Relaxed structures: Fm-3m CdF2(111) on P21/m PbTi3O7(001)

2 cells of CdF2(111) on 1 of PbTi3O7(001), with [10-1] along [010]; the film is strained by +0.1% and +0.0% in the plane and +0.1% along its normal. The learned potential PET-MAD placed the film on the substrate, for up to three pairs of terminations. DFT then relaxed up to 6 Å on each side of the interface, with the rest of the substrate held and the rest of the film rigid, and the same atoms of each slab alone.

The interface (12 Cd, 24 F, 28 O, 4 Pb and 12 Ti atoms), relaxed in r2SCAN+rVV10:
80
Lattice="3.8079 0 0 0 6.5848 0 0 0 51.84" pbc="T T F"
O 2.854 1.172 6.538
Pb 0.947 2.668 6.791
O 2.854 4.562 7.697
Ti 2.851 6.394 7.744
O 0.948 6.572 8.035
O 0.948 2.515 9.102
O 2.852 0.556 9.561
Ti 0.949 0.778 9.827
Pb 2.853 3.824 9.948
O 0.948 5.472 10.55
O 0.949 1.133 11.722
Ti 0.952 5.727 12.343
O 0.952 3.81 12.631
O 2.856 5.806 12.747
Ti 0.952 2.176 13.312
O 2.856 1.917 13.773
O 0.952 0.093 14.221
Ti 2.856 6.419 14.683
O 0.952 2.789 15.247
O 2.856 4.785 15.363
Ti 2.856 2.868 15.651
O 2.856 0.895 16.275
O 2.856 3.151 17.449
Pb 0.952 4.875 17.7
Ti 2.856 1.275 18.231
O 0.952 1.482 18.518
O 2.856 6.071 18.719
O 0.952 4.048 19.888
O 2.856 2.053 20.089
Ti 0.952 2.26 20.376
Pb 2.856 5.244 20.907
O 0.952 0.384 21.158
O 0.954 2.634 22.328
Ti 0.954 0.649 22.966
O 0.954 5.314 23.225
O 2.857 0.711 23.37
Ti 0.955 3.685 23.89
O 2.859 3.521 24.35
O 0.953 1.576 24.814
Ti 2.857 1.237 25.35
O 0.953 4.277 25.854
O 2.856 6.218 26.055
Ti 2.868 4.292 26.157
O 2.858 2.462 26.751
F 2.861 4.586 28.128
F 0.954 0.915 28.35
Cd 2.859 2.042 28.927
Cd 0.958 5.482 29.143
F 0.955 3.302 29.678
F 2.861 6.486 29.926
F 2.862 2.169 31.273
F 0.96 5.413 31.436
Cd 0.959 3.226 32.087
Cd 2.864 6.537 32.17
F 0.96 1.066 32.893
F 2.863 4.306 32.907
F 0.959 3.234 34.445
F 2.863 6.527 34.445
Cd 0.959 1.04 35.222
Cd 2.863 4.332 35.222
F 2.863 2.137 35.999
F 0.959 5.429 35.999
F 0.959 1.04 37.554
F 2.863 4.332 37.554
Cd 2.863 2.137 38.332
Cd 0.959 5.429 38.332
F 0.959 3.234 39.109
F 2.863 6.527 39.109
F 2.863 2.14 40.647
F 0.959 5.432 40.647
Cd 0.959 3.237 41.43
Cd 2.863 6.529 41.43
F 0.961 1.042 42.192
F 2.864 4.334 42.192
F 0.96 3.24 43.735
F 2.864 6.532 43.735
Cd 0.961 1.044 44.53
Cd 2.865 4.336 44.53
F 2.863 2.142 45.306
F 0.959 5.434 45.306

The strained slab of Fm-3m CdF2(111) alone (12 Cd and 24 F atoms), relaxed in r2SCAN+rVV10:
36
Lattice="3.8079 0 0 0 6.5848 0 0 0 30.24" pbc="T T F"
F 0.964 1.022 6.601
F 2.868 4.315 6.6
Cd 2.868 2.12 7.38
Cd 0.964 5.413 7.38
F 0.964 3.217 8.15
F 2.868 6.51 8.15
F 2.867 2.122 9.701
F 0.962 5.414 9.701
Cd 0.963 3.219 10.473
Cd 2.867 6.511 10.473
F 0.962 1.024 11.243
F 2.867 4.316 11.243
F 0.962 3.22 12.787
F 2.866 6.513 12.787
Cd 0.962 1.025 13.565
Cd 2.866 4.318 13.565
F 2.866 2.123 14.342
F 0.962 5.415 14.342
F 0.962 1.025 15.897
F 2.866 4.318 15.897
Cd 2.866 2.123 16.674
Cd 0.962 5.415 16.674
F 0.962 3.22 17.451
F 2.866 6.513 17.451
F 2.866 2.125 18.989
F 0.962 5.418 18.989
Cd 0.962 3.223 19.772
Cd 2.866 6.515 19.772
F 0.963 1.028 20.534
F 2.867 4.32 20.534
F 0.963 3.226 22.078
F 2.867 6.518 22.078
Cd 0.964 1.03 22.873
Cd 2.868 4.322 22.873
F 2.866 2.128 23.648
F 0.962 5.42 23.648

The interface (12 Cd, 24 F, 28 O, 4 Pb and 12 Ti atoms), relaxed in r2SCAN+rVV10:
80
Lattice="3.8079 0 0 0 6.5848 0 0 0 51.84" pbc="T T F"
O 0.955 0.889 6.554
O 0.955 3.872 7.033
Ti 0.956 5.826 7.281
O 2.858 5.766 7.574
Ti 0.956 2.302 7.832
O 2.858 1.983 8.413
O 0.954 6.561 9.04
Ti 2.859 6.417 9.45
O 0.954 2.863 9.831
O 2.86 4.82 10.163
Ti 2.854 2.895 10.297
O 2.855 0.94 10.96
O 2.856 3.151 12.12
Pb 0.952 4.875 12.371
Ti 2.856 1.275 12.902
O 0.952 1.482 13.189
O 2.856 6.071 13.39
O 0.952 4.048 14.559
O 2.856 2.053 14.76
Ti 0.952 2.26 15.047
Pb 2.856 5.244 15.578
O 0.952 0.384 15.829
O 0.952 2.64 17.003
Ti 0.952 0.667 17.627
O 0.952 5.335 17.915
O 2.856 0.746 18.031
Ti 0.952 3.701 18.595
O 2.856 3.442 19.057
O 0.952 1.618 19.505
Ti 2.856 1.359 19.967
O 0.952 4.314 20.531
O 2.856 6.31 20.647
Ti 2.856 4.393 20.935
O 2.856 2.424 21.559
O 2.857 4.655 22.736
Pb 0.952 6.325 23.058
Ti 2.854 2.805 23.506
O 0.954 2.976 23.834
O 2.857 1.013 23.99
O 0.954 5.539 25.227
O 2.858 3.549 25.365
Ti 0.954 3.646 25.686
Pb 2.853 0.282 26.13
O 0.955 2.024 26.631
F 0.955 4.448 27.68
F 2.863 0.892 28.711
Cd 0.958 2.088 28.83
Cd 2.863 5.303 29.018
F 2.862 3.238 29.616
F 0.959 6.098 29.8
F 0.958 1.952 31.121
F 2.864 5.219 31.39
Cd 2.863 3.021 32.008
Cd 0.96 6.324 32.051
F 2.864 0.867 32.79
F 0.96 4.057 32.814
F 2.864 3.015 34.348
F 0.96 6.307 34.348
Cd 2.864 0.82 35.125
Cd 0.96 4.112 35.125
F 0.96 1.917 35.902
F 2.864 5.21 35.902
F 2.864 0.82 37.457
F 0.96 4.112 37.457
Cd 0.96 1.917 38.234
Cd 2.864 5.21 38.234
F 2.864 3.015 39.012
F 0.96 6.307 39.012
F 0.96 1.92 40.55
F 2.864 5.212 40.55
Cd 2.864 3.017 41.333
Cd 0.96 6.309 41.333
F 2.865 0.822 42.095
F 0.961 4.114 42.095
F 2.865 3.02 43.638
F 0.961 6.313 43.638
Cd 2.866 0.824 44.433
Cd 0.962 4.117 44.433
F 0.96 1.922 45.209
F 2.864 5.215 45.209
